Crystal record: Ga2Se2Te (Immm)

This crystal was built from Sc2Se2Te (Immm; itself a constructed crystal) by replacing Sc by Ga.

How was it computed?
We optimised the atoms and lattice with plane-wave r2SCAN in our DFT code, keeping the symmetry. For comparison we relaxed it with the hybrid HSE06 (our DFT code), PBEsol (our DFT code) and the machine-learned potential PET-OMAD-S.

Computing times, on virtual CPUs of a shared AMD EPYC server
Method | k-points | One run
r2SCAN (our DFT code) | 9×9×9 | 70 s on 1 CPU
r2SCAN (VASP) | 9×9×9 | not given
PBEsol (our DFT code) | 9×9×9 | 45 s on 1 CPU
r2SCAN+SOC (our DFT code) | 9×9×9 | 70 s on 2 CPUs
HSE06 (our DFT code) | 9×9×9 | 38 s on 12 CPUs
HISS (our DFT code) | 9×9×9 | 46 s on 12 CPUs
PET-OMAD-S | n/a | under 1 s on 1 CPU
One run is the wall time to compute the 5-atom cell from scratch, at fixed geometry with those k-points, plus any analysis of its bands, orbitals and charges, which differs between methods.

A machine-learned potential finds that this structure, once disturbed, distorts and gains at least 143 meV per atom. HSE06 tends to make a metal's bands too wide and its moments too large, so a GGA is often nearer to measurement. The density of states is a broadened average over interpolated bands, and can be 20% or more from the value at the Fermi level itself.

What does the calculation predict?
Formation energy (eV/atom): r2SCAN gives −0.331, HSE06 gives −0.325, PBEsol gives −0.275, PET-OMAD-S gives −0.286
Volume per atom (Å³): r2SCAN gives 25.01, HSE06 gives 25.06, PBEsol gives 23.87, PET-OMAD-S gives 23.91
Density of states at E_F (states/eV per atom): r2SCAN gives 0.28, HSE06 gives 0.17, PBEsol gives 0.39
Highest phonon at Γ (cm⁻¹): HSE06 gives 234, PBEsol gives 218, PET-OMAD-S gives 223

It has no band gap in r2SCAN, and the states at the Fermi level are mainly Te p and Se p. It has none in HSE06 or HISS either. With 12×12×12 k-points in place of 9×9×9, r2SCAN gives a density of states at E_F of 0.33 states/eV per atom.

What is known of its stability?
At 0 K, PBEsol finds it unstable, with imaginary vibration at the zone centre (down to 100i cm⁻¹).

Where are the atoms?
The crystal is orthorhombic, Immm (No. 71), with a = 3.685 Å, b = 5.612 Å, c = 12.096 Å. Its sites are Ga 4i (0, 0, 0.1790); Se 4j (0, 1/2, 0.1847); Te 2b (1/2, 0, 0).